Relaxed structures: YNi4In

In YNi4In, one Ni atom in 16 was replaced by Fe or Co. All runs used one cell of 24 atoms, in which the atoms and the lattice relaxed.

YNi4In (F-43m), relaxed in HSE06:
{"group": "F-43m", "cell": {"a": 6.993}, "sites": [["In", "4d", 0.25, 0.25, 0.75], ["Ni", "16e", 0.1238, 0.1238, 0.3762], ["Y", "4a", 0, 0, 0]]}

Fe substituting for Ni in YNi4In (F-43m), 1 in 16, spin-polarized, relaxed in r2SCAN:
{"group": "R3m", "cell": {"a": 9.957, "c": 12.044}, "sites": [["Fe", "3a", 0, 0, 0.3757], ["In", "3a", 0, 0, 0.7522], ["In", "9b", 0.0016, 0.5008, 0.7482], ["Ni", "9b", 0.0838, 0.1676, 0.5373], ["Ni", "9b", 0.1669, 0.3339, 0.7099], ["Ni", "9b", 0.1698, 0.0849, 0.2123], ["Ni", "18c", 0.0015, 0.25, 0.8749], ["Y", "3a", 0, 0, 0.0023], ["Y", "9b", 0.1704, 0.3408, 0.3323]]}

Fe substituting for Ni in YNi4In (F-43m), 1 in 16, spin-polarized, relaxed in PBEsol:
{"group": "R3m", "cell": {"a": 9.867, "c": 11.997}, "sites": [["Fe", "3a", 0, 0, 0.3763], ["In", "3a", 0, 0, 0.7514], ["In", "9b", 0.0004, 0.5002, 0.7486], ["Ni", "9b", 0.0835, 0.1669, 0.538], ["Ni", "9b", 0.1671, 0.3341, 0.7097], ["Ni", "9b", 0.1688, 0.0844, 0.2119], ["Ni", "18c", 0.0013, 0.2502, 0.8748], ["Y", "3a", 0, 0, 0.0018], ["Y", "9b", 0.1694, 0.3388, 0.3325]]}

Fe substituting for Ni in YNi4In (F-43m), 1 in 16, spin-polarized, relaxed in HSE06 (doubtful):
{"group": "R3m", "cell": {"a": 10.167, "c": 11.938}, "sites": [["Fe", "3a", 0, 0, 0.3802], ["In", "3a", 0, 0, 0.7481], ["In", "9b", 0.0017, 0.5009, 0.7469], ["Ni", "9b", 0.0844, 0.1688, 0.5398], ["Ni", "9b", 0.168, 0.084, 0.2142], ["Ni", "9b", 0.169, 0.338, 0.7099], ["Ni", "18c", 0.001, 0.2498, 0.8735], ["Y", "3a", 0, 0, 0.0004], ["Y", "9b", 0.1697, 0.3393, 0.3326]]}

Co substituting for Ni in YNi4In (F-43m), 1 in 16, spin-polarized, relaxed in r2SCAN:
{"group": "R3m", "cell": {"a": 9.913, "c": 12.085}, "sites": [["Co", "3a", 0, 0, 0.3737], ["In", "3a", 0, 0, 0.7511], ["In", "9b", 0.0001, 0.5001, 0.7495], ["Ni", "9b", 0.0002, 0.5001, 0.3764], ["Ni", "9b", 0.0829, 0.1658, 0.5395], ["Ni", "9b", 0.1684, 0.0842, 0.2093], ["Ni", "18c", 0.0017, 0.2509, 0.875], ["Y", "3a", 0, 0, 0.001], ["Y", "9b", 0.1685, 0.3371, 0.3332]]}

Co substituting for Ni in YNi4In (F-43m), 1 in 16, spin-polarized, relaxed in PBEsol:
{"group": "R3m", "cell": {"a": 9.823, "c": 12.035}, "sites": [["Co", "3a", 0, 0, 0.6233], ["In", "3a", 0, 0, 0.2497], ["In", "9b", 0.0014, 0.5007, 0.2506], ["Ni", "9b", 0.0007, 0.5004, 0.6239], ["Ni", "9b", 0.0838, 0.1677, 0.7903], ["Ni", "9b", 0.1652, 0.0826, 0.46], ["Ni", "18c", 0.084, 0.4159, 0.7921], ["Y", "3a", 0, 0, 0.9992], ["Y", "9b", 0.0012, 0.5006, 0.0003]]}

Co substituting for Ni in YNi4In (F-43m), 1 in 16, spin-polarized, relaxed in HSE06 (doubtful):
{"group": "R3m", "cell": {"a": 10.066, "c": 12.259}, "sites": [["Co", "3a", 0, 0, 0.3678], ["In", "3a", 0, 0, 0.7522], ["In", "9b", 0.0019, 0.5009, 0.7502], ["Ni", "9b", 0.0825, 0.1651, 0.5426], ["Ni", "9b", 0.1682, 0.0841, 0.2085], ["Ni", "9b", 0.169, 0.338, 0.7107], ["Ni", "18c", 0.0851, 0.4178, 0.5411], ["Y", "3a", 0, 0, 0.0012], ["Y", "9b", 0.1674, 0.3347, 0.3321]]}
